Relaxed structures from a DFT study of C on S's site next to a vacancy of W in WS2 (P63/mmc); 2H polytype, at the measured lattice

They can include metastable forms, forms that only their symmetry keeps from distorting, and reference structures, such as a clean host or a free molecule. Many lattices were held, and may come from another functional. Learned potentials proposed many of the starting structures, and made any amorphous part.

A supercell with the defect (1 C, 79 S and 39 W atoms), relaxed in r2SCAN:
119
Lattice="6.306 -10.9223 0 3.153 0 12.323 -11.0355 -8.1917 0" pbc="T T T"
S -3.154 -18.203 1.515
S -4.728 -15.478 1.515
S -1.576 -15.478 1.517
S -6.304 -12.743 1.514
S -3.152 -12.746 1.515
S -0.001 -12.744 1.511
S 3.157 -12.738 1.51
S -7.88 -10.015 1.512
S -4.727 -10.014 1.516
S -1.578 -10.012 1.511
S 1.576 -10.012 1.511
S 4.727 -10.018 1.517
S -6.308 -7.283 1.517
S -3.155 -7.28 1.51
S 0 -7.28 1.508
S 3.152 -7.284 1.513
S -4.731 -4.552 1.51
S -1.573 -4.544 1.508
S 1.571 -4.546 1.514
S -0.006 -1.819 1.512
W -4.73 -17.298 3.083
W -1.578 -17.297 3.086
W -6.305 -14.566 3.078
W -3.152 -14.566 3.081
W 0.001 -14.564 3.08
W -7.882 -11.832 3.08
W -4.726 -11.834 3.082
W -1.575 -11.833 3.079
W 1.576 -11.833 3.076
W 4.729 -11.833 3.087
W -9.46 -9.103 3.075
W -6.306 -9.105 3.08
W -3.151 -9.1 3.08
W -0.001 -9.101 3.075
W 3.152 -9.104 3.081
W -4.729 -6.372 3.08
W -1.578 -6.369 3.073
W 1.576 -6.371 3.078
W -3.155 -3.64 3.073
W -0.002 -3.636 3.085
S -4.729 -15.475 4.645
S -1.575 -15.475 4.65
S -6.302 -12.747 4.643
S -3.149 -12.745 4.647
S 0.001 -12.744 4.645
S 3.148 -12.746 4.644
S -7.885 -10.01 4.643
S -4.728 -10.011 4.649
S -1.575 -10.011 4.645
S 1.573 -10.013 4.644
S -3.151 -7.279 4.645
S -0.003 -7.28 4.641
S 3.153 -7.282 4.644
S -4.729 -4.551 4.646
S -1.582 -4.551 4.641
S 1.576 -4.551 4.646
S -3.154 -18.211 4.652
S 4.728 -10.013 4.65
S -6.304 -7.286 4.65
S 0.004 -1.816 4.652
S 3.188 -3.654 7.545
S 4.674 -11.825 7.635
S 1.581 -6.369 7.622
S -0.067 -3.621 7.597
S -1.571 -17.343 7.717
S -3.133 -14.59 7.719
S -0.022 -14.593 7.711
S 3.115 -14.575 7.681
S -4.636 -11.841 7.676
S -1.56 -11.847 7.702
S 1.553 -11.837 7.683
S -3.16 -9.109 7.704
S -0.003 -9.095 7.673
S 3.147 -9.087 7.669
S 6.316 -9.072 7.669
S -4.771 -6.433 7.727
S -1.598 -6.371 7.674
S 4.77 -6.393 7.65
S -6.476 -9.295 7.935
S 1.676 -0.971 7.957
C -7.117 -10.76 8.773
W 1.519 -4.492 9.111
W -0.064 -1.797 9.138
W 3.133 -12.736 9.244
W 1.573 -10.003 9.238
W 4.726 -10.002 9.232
W 7.815 -10.007 9.213
W 0.014 -7.255 9.221
W 3.167 -7.244 9.22
W 4.752 -4.572 9.177
W -1.583 -4.532 9.223
W -1.586 -15.52 9.287
W 1.567 -15.495 9.263
W -3.124 -12.766 9.275
W 0.003 -12.757 9.269
W -4.669 -10.029 9.33
W -1.559 -10.008 9.255
W -6.337 -7.315 9.34
W -3.146 -7.292 9.269
W 6.296 -7.281 9.276
S 3.111 -3.072 10.301
S 1.599 -6.262 10.747
S -3.153 -14.583 10.848
S -0.002 -14.588 10.838
S 3.155 -14.56 10.807
S -4.735 -11.864 10.83
S -1.558 -11.831 10.835
S 1.582 -11.819 10.819
S 4.754 -11.819 10.785
S -3.096 -9.096 10.849
S 0.023 -9.066 10.804
S 3.152 -9.071 10.789
S 6.281 -9.134 10.828
S -4.722 -6.375 10.843
S -1.549 -6.344 10.802
S 4.701 -6.32 10.818
S 0.039 -3.553 10.753
S -1.654 -17.39 10.853
S -6.192 -9.078 10.933
